Relaxed surfaces of HfNi2Si2 (I4/mmm)

Miller indices refer to the conventional cell with roughly a = 3.8 Å, c = 9.4 Å. A slab's termination, or an adsorbate's site, needn't be the most stable one. Unless it was free, the lattice is the bulk crystal's, which may come from another functional.

A (103) slab (3 Hf, 6 Ni and 6 Si atoms), relaxed in RPBE:
15
Lattice="3.7844 0 0 -1.8922 7.481 0 0 0 21.1621" pbc="T T F"
Si 0 6.611 7.661
Ni 1.892 1.49 7.803
Si 0 2.537 8.26
Hf 1.892 4.662 8.343
Ni 0 0.076 8.647
Ni 0 6.219 9.973
Si 0 3.876 10.254
Hf 1.892 1.738 10.581
Si 1.892 7.081 10.908
Ni 1.892 4.738 11.189
Ni 0 3.399 12.515
Hf 0 6.295 12.819
Si 0 0.939 12.902
Ni 1.892 1.985 13.359
Si 1.892 4.346 13.501

A (103) slab with H added as an adsorbate (1 H, 6 Hf, 12 Ni and 12 Si atoms), relaxed in RPBE with the first 16 atoms held:
31
Lattice="7.5689 0 0 -1.8922 7.481 0 0 0 21.1621" pbc="T T F"
Si 0 6.611 6.411
Si 3.785 6.611 6.411
Ni 1.892 1.49 6.553
Ni 5.677 1.49 6.553
Si 0 2.537 7.01
Si 3.784 2.537 7.01
Hf 1.892 4.662 7.093
Hf 5.677 4.662 7.093
Ni 0 0.076 7.397
Ni 3.784 0.076 7.397
Ni 0 6.219 8.723
Ni 3.785 6.219 8.723
Si 0 3.876 9.004
Si 3.784 3.876 9.004
Hf 1.892 1.738 9.331
Hf 5.677 1.738 9.331
Si 1.892 7.082 9.65
Si 5.676 7.076 9.65
Ni 5.676 4.749 9.934
Ni 1.893 4.743 9.954
Ni 0.013 3.389 11.271
Ni 3.768 3.367 11.263
Si 0.007 0.964 11.597
Hf 0 6.297 11.559
Hf 3.784 6.297 11.563
Si 3.776 0.919 11.655
Ni 1.892 1.97 12.134
Ni 5.674 1.911 12.178
Si 5.668 4.211 12.161
Si 1.897 4.345 12.267
H 5.664 5.725 12.873

A (103) slab with H added as an adsorbate (1 H, 6 Hf, 12 Ni and 12 Si atoms), relaxed in RPBE with the first 16 atoms held:
31
Lattice="7.5689 0 0 -1.8922 7.481 0 0 0 21.1621" pbc="T T F"
Si 0 6.611 6.411
Si 3.785 6.611 6.411
Ni 1.892 1.49 6.553
Ni 5.677 1.49 6.553
Si 0 2.537 7.01
Si 3.784 2.537 7.01
Hf 1.892 4.662 7.093
Hf 5.677 4.662 7.093
Ni 0 0.076 7.397
Ni 3.784 0.076 7.397
Ni 0 6.219 8.723
Ni 3.785 6.219 8.723
Si 0 3.876 9.004
Si 3.784 3.876 9.004
Hf 1.892 1.738 9.331
Hf 5.677 1.738 9.331
Si 5.667 7.077 9.649
Si 1.902 7.069 9.651
Ni 1.891 4.733 9.943
Ni 5.678 4.747 9.947
Ni -0.026 3.397 11.275
Ni 3.812 3.401 11.274
Si 0.024 1.004 11.548
Si 3.762 1.011 11.537
Hf -0.006 6.303 11.56
Hf 3.786 6.369 11.63
Ni 1.893 2.021 12.116
Si 1.898 4.372 12.249
Ni 5.676 1.863 12.291
Si 5.674 4.319 12.265
H 5.68 0.438 13.066

A (103) slab with H added as an adsorbate (1 H, 6 Hf, 12 Ni and 12 Si atoms), relaxed in RPBE with the first 16 atoms held:
31
Lattice="7.5689 0 0 -1.8922 7.481 0 0 0 21.1621" pbc="T T F"
Si 0 6.611 6.411
Si 3.785 6.611 6.411
Ni 1.892 1.49 6.553
Ni 5.677 1.49 6.553
Si 0 2.537 7.01
Si 3.784 2.537 7.01
Hf 1.892 4.662 7.093
Hf 5.677 4.662 7.093
Ni 0 0.076 7.397
Ni 3.784 0.076 7.397
Ni 0 6.219 8.723
Ni 3.785 6.219 8.723
Si 0 3.876 9.004
Si 3.784 3.876 9.004
Hf 1.892 1.738 9.331
Hf 5.677 1.738 9.331
Si 1.891 7.066 9.669
Si 5.678 7.094 9.666
Ni 5.677 4.762 9.909
Ni 1.892 4.712 9.966
Ni -0.004 3.393 11.223
Ni 3.79 3.394 11.221
Hf -0.004 6.29 11.584
Hf 3.788 6.279 11.567
Si 0.01 0.935 11.677
Si 3.775 0.937 11.657
Ni 5.674 1.979 12.072
Ni 1.895 1.966 12.199
Si 5.679 4.33 12.238
Si 1.89 4.32 12.335
H 1.897 3.109 13.456

A (103) slab with CO added as an adsorbate (1 C, 6 Hf, 12 Ni, 1 O and 12 Si atoms), relaxed in RPBE with the first 16 atoms held:
32
Lattice="7.5689 0 0 -1.8922 7.481 0 0 0 21.1621" pbc="T T F"
Si 0 6.611 6.411
Si 3.785 6.611 6.411
Ni 1.892 1.49 6.553
Ni 5.677 1.49 6.553
Si 0 2.537 7.01
Si 3.784 2.537 7.01
Hf 1.892 4.662 7.093
Hf 5.677 4.662 7.093
Ni 0 0.076 7.397
Ni 3.784 0.076 7.397
Ni 0 6.219 8.723
Ni 3.785 6.219 8.723
Si 0 3.876 9.004
Si 3.784 3.876 9.004
Hf 1.892 1.738 9.331
Hf 5.677 1.738 9.331
Si 1.897 7.072 9.655
Si 5.672 7.075 9.655
Ni 1.893 4.731 9.937
Ni 5.676 4.734 9.937
Ni 3.813 3.382 11.25
Ni -0.028 3.385 11.25
Si -0.035 0.979 11.596
Si 3.819 0.975 11.599
Hf -0.003 6.307 11.559
Hf 3.785 6.284 11.571
Ni 1.892 1.976 12.059
Si 1.889 4.328 12.241
Si 5.68 4.343 12.257
Ni 5.676 1.957 12.452
C 5.679 1.79 14.233
O 5.679 1.665 15.383

A (103) slab with CO added as an adsorbate (1 C, 6 Hf, 12 Ni, 1 O and 12 Si atoms), relaxed in RPBE with the first 16 atoms held:
32
Lattice="7.5689 0 0 -1.8922 7.481 0 0 0 21.1621" pbc="T T F"
Si 0 6.611 6.411
Si 3.785 6.611 6.411
Ni 1.892 1.49 6.553
Ni 5.677 1.49 6.553
Si 0 2.537 7.01
Si 3.784 2.537 7.01
Hf 1.892 4.662 7.093
Hf 5.677 4.662 7.093
Ni 0 0.076 7.397
Ni 3.784 0.076 7.397
Ni 0 6.219 8.723
Ni 3.785 6.219 8.723
Si 0 3.876 9.004
Si 3.784 3.876 9.004
Hf 1.892 1.738 9.331
Hf 5.677 1.738 9.331
Si 1.901 7.074 9.661
Si 5.667 7.074 9.66
Ni 1.894 4.74 9.945
Ni 5.674 4.74 9.944
Ni -0.001 3.4 11.272
Ni 3.783 3.385 11.259
Hf -0.001 6.303 11.548
Si 0.003 0.955 11.62
Si 3.779 0.954 11.624
Hf 3.781 6.297 11.676
Ni 1.89 1.98 12.119
Ni 5.677 1.98 12.126
Si 1.893 4.325 12.243
Si 5.674 4.326 12.241
C 3.775 6.51 13.928
O 3.77 6.621 15.077
